Relaxed point defects in Ba2FeUO6 (Fm-3m)

Each is one defect in a periodic cell, named by the atoms that it adds and removes. Nearby atoms may have rearranged, and its site needn't be the most stable one. Unless it was free, the lattice is the bulk crystal's, which may come from another functional.

One interstitial Co atom (Ba16CoFe8O48U8, net moment 49 μB), relaxed in r2SCAN+U with the lattice free:
81
Lattice="8.3843 0.0039 -8.4248 -8.4011 -8.4446 -0.0128 -8.4598 8.503 -0.0794" pbc="T T T"
Fe -4.234 -4.202 -8.469
Fe -0.035 0.019 -8.461
Fe -4.268 4.271 -8.508
O -2.215 4.344 -8.485
Fe -0.066 8.496 -8.501
O -2.163 -4.156 -8.414
U -0.002 -4.214 -8.384
O -2.062 -0.078 -8.419
U -4.216 -0.019 -8.423
O -6.393 0.058 -8.448
O -4.183 2.161 -8.424
O 4.211 2.211 -8.433
O 0.073 -2.044 -8.274
O -0.039 6.409 -8.317
Ba -2.387 6.633 -6.566
O -8.504 0.24 -6.469
O -4.281 4.318 -6.463
Ba -2.163 -6.308 -6.351
O -4.232 -4.143 -6.402
Ba -6.325 -2.082 -6.394
Ba -2.112 -2.112 -6.352
O 4.142 0.014 -6.414
O 0.012 0.152 -6.377
Ba -2.153 2.019 -6.416
Ba -6.368 2.149 -6.41
Ba 2.113 2.104 -6.355
O 0.037 3.94 -6.419
O 0.016 -4.363 -6.261
Ba 2.109 -2.111 -6.325
O -4.203 -0.065 -6.287
Fe -0.732 4.695 -4.937
O -8.778 -1.998 -4.529
O -0.177 -2.195 -4.356
O -4.469 2.065 -4.352
O -4.428 -6.255 -4.253
O -6.25 -3.781 -4.25
O -6.324 -0.151 -4.296
Fe -4.222 0.018 -4.252
U -8.475 0.115 -4.305
O -10.591 0.305 -4.318
O -2.175 3.81 -4.251
U -4.303 4.212 -4.293
Fe -8.458 4.271 -4.293
O -6.436 4.433 -4.279
O -4.013 6.283 -4.254
Fe -4.258 8.492 -4.288
O -2.02 -4.391 -4.231
U -4.151 -4.174 -4.215
O -3.987 -2.019 -4.159
O 2.144 -0.287 -4.192
U 0.022 -0.077 -4.2
O -2.14 0.195 -4.211
O -8.284 2.237 -4.156
O 0.34 1.995 -3.956
Co -7.663 -4.701 -3.507
O -4.257 0.107 -2.223
Ba -10.569 2.149 -2.185
Ba -6.345 2.15 -2.154
O -8.474 4.405 -2.248
Ba -6.295 6.343 -2.156
O -8.489 -3.907 -2.056
Ba -10.568 -2.067 -2.133
Ba -2.09 -2.111 -2.1
Ba -6.308 -1.998 -2.097
O -8.468 -0.109 -2.138
O -12.604 0.029 -2.097
Ba -2.112 2.118 -2.111
O -4.225 4.181 -2.115
Ba -6.079 -6.593 -1.954
O -4.17 -4.281 -2.04
O 0.046 -0.221 -2.028
O -8.418 -6.383 -0.18
O -8.532 2.092 -0.232
O -12.672 -2.171 -0.079
O -4.275 -2.122 -0.084
O -2.066 -0.017 -0.062
O -6.398 0.12 -0.093
U -4.246 0.06 -0.088
O -6.303 4.195 -0.091
U -8.456 4.252 -0.123
O -6.236 -4.307 -0.019
